Relaxed structures: Im-3m K(110) on Fm-3m PtIn2(110)

3 cells of K(110) on 2 of PtIn2(110), with [1-1-1] along [1-10]; the film is strained by −1.7% and −1.7% in the plane and +0.8% along its normal. The learned potential PET-MAD placed the film on the substrate, for up to three pairs of terminations. DFT then relaxed up to 6 Å on each side of the interface, with the rest of the substrate held and the rest of the film rigid, and the same atoms of each slab alone.

The interface (In24K12Pt12), relaxed in r2SCAN+rVV10:
48
Lattice="4.5161 0 0 0 12.7735 0 0 0 40.32" pbc="T T F"
In 4.514 1.643 7.45
In 4.514 4.732 7.451
In 4.514 8.03 7.45
In 4.514 11.118 7.451
Pt 2.256 3.189 7.564
Pt 2.256 9.576 7.564
In 2.257 1.582 9.739
In 2.259 4.801 9.733
Pt 4.515 6.383 9.692
In 2.257 7.969 9.739
In 2.259 11.187 9.733
Pt 4.515 12.77 9.692
In 0 1.597 11.967
Pt 2.258 3.193 11.967
In 0 4.79 11.967
In 0 7.983 11.967
Pt 2.258 9.58 11.967
In 0 11.177 11.967
Pt 0.001 0.002 14.21
In 2.259 1.613 14.218
In 2.259 4.781 14.218
Pt 0.001 6.389 14.219
In 2.259 7.996 14.22
In 2.259 11.165 14.215
In 0.001 1.599 16.449
In 0.002 11.182 16.45
Pt 2.259 3.22 16.479
In 0.001 4.813 16.486
In 0.001 7.967 16.485
Pt 2.259 9.561 16.478
Pt 0.001 0.005 18.666
In 2.257 1.579 18.693
Pt 0.002 6.392 18.674
In 2.261 11.203 18.692
In 2.258 4.757 18.874
In 2.26 8.029 18.875
K 4.505 2.42 21.162
K 0.015 10.389 21.172
K 4.5 6.396 21.76
K 0.045 0.026 25.303
K 2.026 4.187 25.328
K 2.544 8.634 25.327
K 3.131 2.198 29.057
K 0.12 6.456 29.057
K 1.626 10.714 29.057
K 0.121 0.068 32.83
K 1.627 4.326 32.83
K 3.132 8.584 32.83

The strained slab of Im-3m K(110) alone (K12), relaxed in r2SCAN+rVV10:
12
Lattice="4.5161 0 0 0 12.7735 0 0 0 25.6" pbc="T T F"
K 2.906 2.011 7.158
K 4.433 6.243 7.161
K 1.416 10.515 7.168
K 0.141 0.069 10.934
K 1.632 4.317 10.947
K 3.162 8.588 10.931
K 3.138 2.2 14.669
K 0.127 6.458 14.669
K 1.633 10.715 14.669
K 0.128 0.07 18.442
K 1.634 4.327 18.442
K 3.139 8.585 18.442
